Relaxed structures from a DFT study of F on O's site in amorphous In-Zn oxide (In:Zn = 2:1)

They can include metastable forms and reference structures, such as a clean host or a free molecule. Learned potentials proposed many of the starting structures, and made any amorphous part.

A periodic cell (FIn48O95Zn24, charge +1), relaxed in r2SCAN:
168
Lattice="13.0295 0 0 0 13.0295 0 0 0 13.0295" pbc="T T T"
O 0.407 11.721 0.13
In 9.19 6.255 0.157
O 13.016 2.388 0.334
O 11.128 5.322 0.347
O 9.534 2.719 0.474
F 6.899 6.287 0.648
O 0.443 6.799 0.584
In 2.102 2.311 0.728
Zn 1.762 5.347 0.758
O 10.256 7.999 0.839
O 3.263 6.644 0.858
O 4.24 1.974 1.038
O 8.156 9.807 1.022
In 12.315 10.207 0.995
Zn 2.119 11.857 1.056
In 12.443 0.411 1.244
In 8.156 1.287 1.21
O 5.333 10.272 1.159
Zn 4.825 0.091 1.334
In 6.493 8.435 1.284
In 11.294 3.516 1.43
In 1.814 8.274 1.462
In 7.1 4.315 1.609
O 6.791 12.625 1.681
O 1.532 0.587 1.831
In 11.789 6.779 1.855
O 2.275 3.997 1.997
O 11.439 11.732 2.043
O 8.91 5.197 2.069
O 2.274 10.274 2.28
O 12.823 8.766 2.353
O 6.79 2.382 2.463
Zn 9.344 9.01 2.479
O 11.614 1.821 2.588
Zn 4.735 2.845 2.68
O 5.432 4.745 2.848
In 3.972 6.33 2.778
O 12.021 4.909 2.892
O 7.828 7.845 2.931
O 5.081 8.119 3.023
In 4.367 10.348 2.999
O 4.16 12.464 3.006
O 8.951 0.463 3.145
O 2.149 7.297 3.338
Zn 2.599 0.458 3.524
O 10.558 7.638 3.454
In 7.565 11.786 3.478
Zn 10.501 11.888 3.643
Zn 2.286 3.821 3.908
In 9.01 6.218 3.899
O 3.374 2.229 3.963
O 9.205 10.474 3.959
Zn 1.666 10.725 4.128
In 10.484 1.714 4.285
O 6.169 10.434 4.264
In 7.317 1.821 4.433
In 12.184 8.587 4.414
In 6.583 8.347 4.544
O 8.914 3.07 4.576
O 3.589 5.396 4.674
O 1.423 12.541 4.751
In 12.164 4.719 4.951
O 3.548 10.444 4.956
In 5.578 4.938 5.116
O 7.152 6.277 5.055
O 11.191 12.94 5.086
In 1.8 6.484 5.23
O 6.948 12.954 5.18
O 12.75 6.752 5.292
O 0.731 9.56 5.342
O 5.822 2.914 5.41
O 1.248 4.353 5.459
O 10.207 5.611 5.558
Zn 5.171 11.725 5.588
Zn 12.973 0.398 5.663
Zn 4.167 1.887 5.676
O 11.464 2.94 5.713
Zn 9.257 9.791 5.931
O 11.056 9.103 6.126
O 4.078 0.109 6.326
O 7.711 8.58 6.3
In 9.552 3.737 6.497
In 3.053 9.221 6.491
Zn 2.313 12.482 6.567
O 1.159 1.484 6.763
In 11.222 7.018 7.025
O 9.338 1.042 7.12
O 7.679 4.333 7.087
O 2.291 7.354 7.07
O 4.858 8.371 7.104
Zn 10.629 12.577 7.086
O 5.405 5.504 7.235
In 1.925 3.472 7.322
In 7.484 6.407 7.305
In 12.887 10.131 7.286
O 9.145 11.229 7.267
In 7.589 12.819 7.285
Zn 6.423 9.482 7.443
O 1.984 10.695 7.447
O 12.537 12.229 7.385
O 3.882 2.728 7.492
O 5.911 11.363 7.46
In 5.964 3.39 7.771
O 12.595 5.437 7.769
O 6.348 1.332 8
O 9.399 6.824 8.023
Zn 4.363 0.801 8.221
O 12.591 8.229 8.156
In 4.069 6.711 8.278
O 10.096 3.753 8.46
Zn 0.941 6.645 8.503
In 0.585 0.772 8.675
O 2.576 5.207 8.679
Zn 9.909 1.823 8.773
O 2.575 13.027 8.867
In 12.059 3.846 8.967
O 1.087 3.03 9.245
O 11.826 1.666 9.313
O 7.091 9.6 9.262
Zn 2.123 10.974 9.346
In 9.044 10.719 9.393
O 7.689 12.449 9.495
O 6.954 6.534 9.62
In 5.721 11.398 9.651
O 0.3 10.412 9.761
O 6.165 3.261 9.866
O 10.685 12.06 9.864
O 10.021 9.004 10.014
In 9.235 6.877 10.065
O 5.024 0.357 10.187
In 6.916 1.342 10.223
O 4.087 7.611 10.198
In 12.164 8.611 10.225
O 0.82 7.198 10.428
O 3.677 10.884 10.384
O 8.994 1.917 10.481
In 2.59 4.067 10.483
In 6.382 8.327 10.745
O 0.817 0.334 10.845
O 11.165 6.842 10.896
In 3.07 0.189 11.019
In 6.65 4.864 11.01
Zn 2.363 8.106 10.992
O 11.628 3.832 11.069
In 12.405 11.733 11.16
In 9.518 0.04 11.323
In 12.512 1.936 11.379
O 8.734 5.12 11.434
O 4.419 4.834 11.458
O 6.055 10.51 11.536
Zn 9.663 3.412 11.598
O 3.022 2.278 11.689
O 8.866 11.102 11.718
In 12.604 5.715 11.814
O 8.253 7.769 11.816
O 1.346 4.63 12.025
O 11.708 9.829 12.087
Zn 4.253 6.572 12.217
O 11.349 0.361 12.319
O 7.633 0.463 12.334
In 9.636 9.287 12.267
In 4.151 10.193 12.403
Zn 4.755 3.029 12.467
O 5.359 8.096 12.546
O 2.369 9.124 12.602
O 6.564 3.607 12.765
O 3.616 12.294 12.896
In 7.193 11.407 13.015

A periodic cell (FIn48O95Zn24, charge +1), relaxed in HSE06:
168
Lattice="13.0295 0 0 0 13.0295 0 0 0 13.0295" pbc="T T T"
O 0.401 11.72 0.134
In 9.188 6.248 0.154
O 13.024 2.384 0.324
O 11.125 5.319 0.338
O 9.549 2.713 0.484
O 0.441 6.799 0.583
In 2.102 2.294 0.735
Zn 1.768 5.345 0.739
F 6.911 6.309 0.658
O 3.272 6.637 0.849
O 10.242 7.986 0.825
O 4.241 1.968 1.033
O 8.139 9.793 1.005
In 12.318 10.216 0.999
Zn 2.116 11.841 1.057
In 12.447 0.41 1.241
In 8.177 1.285 1.23
O 5.301 10.25 1.173
Zn 4.82 0.073 1.332
In 6.478 8.447 1.281
In 11.311 3.514 1.413
In 1.81 8.264 1.467
In 7.089 4.324 1.607
O 6.792 12.61 1.685
O 1.528 0.582 1.826
In 11.784 6.781 1.829
O 2.253 3.98 1.982
O 11.455 11.737 2.044
O 8.885 5.206 2.068
O 12.812 8.764 2.339
O 2.271 10.258 2.293
O 6.813 2.388 2.466
Zn 9.333 9.013 2.463
O 11.609 1.821 2.57
Zn 4.742 2.84 2.671
O 5.427 4.744 2.838
In 3.98 6.337 2.764
O 12.009 4.914 2.872
O 7.827 7.854 2.929
O 5.093 8.107 3.032
In 4.354 10.339 3.009
O 4.147 12.443 3.001
O 8.954 0.457 3.138
O 2.157 7.282 3.328
O 10.557 7.626 3.422
Zn 2.6 0.457 3.519
In 7.548 11.794 3.483
Zn 10.472 11.918 3.617
Zn 2.3 3.821 3.899
In 9.007 6.231 3.883
O 9.185 10.489 3.948
O 3.385 2.226 3.964
Zn 1.673 10.705 4.147
In 10.508 1.73 4.278
O 6.161 10.436 4.263
In 7.324 1.823 4.433
In 12.161 8.559 4.404
In 6.599 8.355 4.523
O 8.925 3.033 4.603
O 3.601 5.404 4.656
O 1.443 12.533 4.756
In 12.168 4.742 4.923
O 7.148 6.277 5.041
O 3.55 10.383 4.974
In 5.576 4.948 5.112
O 11.189 12.957 5.073
In 1.813 6.482 5.22
O 6.96 12.964 5.179
O 12.768 6.745 5.284
O 0.644 9.598 5.321
O 5.838 2.932 5.396
O 1.26 4.357 5.464
O 10.203 5.629 5.536
Zn 5.178 11.713 5.603
Zn 12.981 0.357 5.664
Zn 4.197 1.88 5.67
O 11.468 2.98 5.681
Zn 9.237 9.779 5.931
O 11.009 9.036 6.1
O 4.087 0.103 6.329
O 7.667 8.572 6.301
In 9.565 3.771 6.481
In 3.092 9.223 6.559
Zn 2.317 12.493 6.573
O 1.161 1.463 6.778
In 11.203 7.027 7.031
O 2.297 7.355 7.048
O 9.333 1.003 7.147
O 7.687 4.341 7.076
Zn 10.62 12.556 7.062
O 5.41 5.517 7.236
In 1.941 3.456 7.311
In 7.477 6.401 7.298
O 4.834 8.39 7.26
In 12.892 10.129 7.257
O 9.137 11.206 7.282
In 7.591 12.809 7.291
O 1.978 10.689 7.447
O 12.529 12.205 7.384
O 3.899 2.735 7.475
Zn 6.429 9.481 7.486
O 5.921 11.366 7.478
In 5.983 3.393 7.759
O 12.551 5.472 7.804
O 6.357 1.337 7.988
O 9.378 6.813 8.03
O 12.567 8.269 8.145
Zn 4.371 0.806 8.219
In 4.06 6.688 8.319
O 10.119 3.728 8.426
Zn 0.927 6.662 8.49
In 0.589 0.778 8.685
O 2.574 5.195 8.669
Zn 9.926 1.814 8.774
O 2.577 0.006 8.886
In 12.061 3.849 8.968
O 1.09 3.044 9.215
O 11.845 1.671 9.319
O 7.096 9.618 9.302
In 9.054 10.733 9.41
Zn 2.123 10.994 9.35
O 7.682 12.448 9.501
O 6.941 6.539 9.645
In 5.727 11.404 9.676
O 6.218 3.268 9.842
O 0.32 10.407 9.814
O 10.688 12.06 9.896
O 10.023 9.013 10.009
In 9.241 6.875 10.066
O 5.035 0.371 10.19
In 6.933 1.343 10.185
O 4.022 7.558 10.242
In 12.152 8.627 10.215
O 0.787 7.22 10.41
O 3.696 10.877 10.376
O 8.997 1.899 10.484
In 2.572 4.074 10.479
O 0.814 0.338 10.842
In 6.425 8.333 10.769
O 11.16 6.856 10.892
In 3.078 0.206 11.023
In 6.65 4.861 11.006
Zn 2.31 8.131 11.009
O 11.637 3.826 11.061
In 12.413 11.731 11.173
In 9.531 0.039 11.345
In 12.507 1.929 11.381
O 4.413 4.815 11.438
O 8.731 5.121 11.436
Zn 9.656 3.406 11.606
O 6.058 10.539 11.564
O 2.994 2.282 11.695
O 8.88 11.097 11.725
In 12.589 5.728 11.805
O 8.278 7.766 11.802
O 1.335 4.672 11.992
O 11.703 9.833 12.104
Zn 4.237 6.585 12.176
O 11.36 0.365 12.324
In 9.647 9.28 12.257
O 7.684 0.454 12.374
In 4.158 10.197 12.401
Zn 4.738 3.05 12.474
O 5.381 8.097 12.53
O 2.385 9.129 12.629
O 6.551 3.642 12.77
O 3.604 12.291 12.883
In 7.22 11.413 13.018

A periodic cell (In48O96Zn24), relaxed in r2SCAN:
168
Lattice="13.0295 0 0 0 13.0295 0 0 0 13.0295" pbc="T T T"
O 0.422 11.739 0.104
In 9.005 6.263 0.191
O 0.001 2.392 0.312
O 11.054 5.346 0.309
O 9.584 2.667 0.417
O 6.693 6.255 0.531
O 0.434 6.773 0.596
In 2.109 2.317 0.707
Zn 1.78 5.343 0.769
O 10.182 7.968 0.819
O 4.231 1.981 1.038
O 3.282 6.617 0.958
O 8.135 9.777 1.011
In 12.341 10.234 0.984
Zn 2.128 11.872 1.046
In 8.055 1.392 1.129
In 12.447 0.436 1.228
O 5.356 10.242 1.152
Zn 4.822 0.099 1.313
In 6.482 8.351 1.259
In 11.27 3.539 1.396
In 1.811 8.265 1.446
In 6.962 4.43 1.584
O 6.783 12.653 1.651
O 1.533 0.594 1.827
In 11.726 6.789 1.808
O 2.241 3.976 2.012
O 11.474 11.754 2.047
O 8.85 5.183 2.097
O 12.802 8.762 2.319
O 2.263 10.279 2.256
O 6.753 2.45 2.458
Zn 9.289 9.008 2.489
O 11.633 1.855 2.568
Zn 4.704 2.841 2.688
O 5.341 4.747 2.912
O 11.998 4.929 2.854
In 3.931 6.374 2.898
O 7.781 7.865 3.003
In 4.381 10.36 2.978
O 4.154 12.478 2.984
O 8.914 0.511 3.111
O 5.046 8.148 3.052
O 2.1 7.34 3.386
O 10.537 7.652 3.442
Zn 2.595 0.462 3.524
In 7.57 11.809 3.454
Zn 10.524 11.887 3.641
Zn 2.254 3.815 3.917
In 8.975 6.235 3.91
O 9.216 10.502 3.945
O 3.355 2.232 3.979
Zn 1.649 10.754 4.091
In 10.461 1.714 4.233
O 6.173 10.463 4.262
In 7.312 1.833 4.396
In 12.18 8.587 4.386
O 8.907 3.074 4.58
In 6.491 8.344 4.635
O 3.556 5.407 4.763
O 1.419 12.561 4.767
In 12.131 4.714 4.905
O 3.526 10.516 4.914
In 5.568 4.924 5.128
O 7.145 6.258 5.091
O 11.201 12.961 5.068
O 6.964 12.969 5.175
In 1.748 6.476 5.258
O 12.711 6.753 5.29
O 0.74 9.562 5.304
O 5.83 2.904 5.427
O 1.21 4.357 5.452
O 10.2 5.603 5.556
Zn 5.197 11.751 5.565
Zn 12.977 0.461 5.657
Zn 4.158 1.902 5.687
O 11.466 2.923 5.664
Zn 9.279 9.793 5.917
O 11.089 9.123 6.12
O 4.084 0.115 6.313
O 7.774 8.578 6.297
In 3.08 9.212 6.385
In 9.569 3.707 6.491
Zn 2.34 12.428 6.562
O 4.973 8.331 6.707
O 1.131 1.561 6.76
In 11.262 7.008 7.034
O 9.361 1.048 7.125
O 7.717 4.303 7.139
O 2.32 7.38 7.057
Zn 10.65 12.582 7.07
O 5.439 5.473 7.23
In 1.924 3.509 7.339
In 7.538 6.38 7.312
In 12.902 10.126 7.258
O 9.166 11.236 7.258
In 7.608 12.824 7.277
Zn 6.447 9.478 7.406
O 2.019 10.636 7.431
O 5.91 11.355 7.446
O 12.564 12.234 7.359
O 3.882 2.738 7.497
In 5.979 3.381 7.785
O 12.675 5.441 7.773
O 6.362 1.328 7.999
O 9.446 6.824 8.025
In 4.111 6.734 8.148
O 12.639 8.227 8.146
Zn 4.367 0.807 8.208
O 10.153 3.754 8.444
Zn 0.992 6.662 8.549
In 0.608 0.777 8.651
O 2.636 5.233 8.687
Zn 9.947 1.826 8.774
O 2.572 13.005 8.798
In 12.1 3.873 8.981
O 7.09 9.598 9.229
O 11.862 1.674 9.303
O 1.123 3.061 9.28
Zn 2.128 10.934 9.327
In 9.056 10.714 9.39
O 7.699 12.443 9.48
O 6.989 6.502 9.583
In 5.728 11.404 9.636
O 0.288 10.434 9.726
O 6.146 3.256 9.884
O 4.189 7.86 9.88
O 10.682 12.076 9.856
O 10.067 9.016 10.02
In 9.269 6.888 10.069
O 5.022 0.369 10.155
In 6.926 1.339 10.227
In 12.238 8.608 10.225
O 3.65 10.962 10.406
O 9.01 1.925 10.467
In 2.643 4.11 10.508
O 0.936 7.224 10.454
O 11.264 6.794 10.744
In 6.319 8.29 10.662
O 0.846 0.328 10.821
In 3.078 0.16 10.991
In 6.688 4.843 11.041
Zn 2.591 8.009 10.979
O 11.655 3.827 11.074
In 12.407 11.736 11.141
In 9.524 0.054 11.33
In 12.549 1.935 11.359
O 8.758 5.127 11.414
O 4.481 4.852 11.54
O 6.051 10.543 11.512
Zn 9.693 3.428 11.585
O 3.056 2.274 11.665
O 8.885 11.117 11.737
In 12.611 5.71 11.831
O 8.234 7.798 11.751
O 1.365 4.622 12.04
O 11.722 9.818 12.09
O 11.376 0.358 12.294
O 7.605 0.461 12.288
In 9.633 9.283 12.259
Zn 4.805 2.954 12.428
O 5.253 8.176 12.448
In 4.154 10.183 12.399
O 2.383 9.073 12.58
Zn 4.683 6.372 12.686
O 6.636 3.444 12.761
O 3.628 12.3 12.897
In 7.186 11.389 13.014
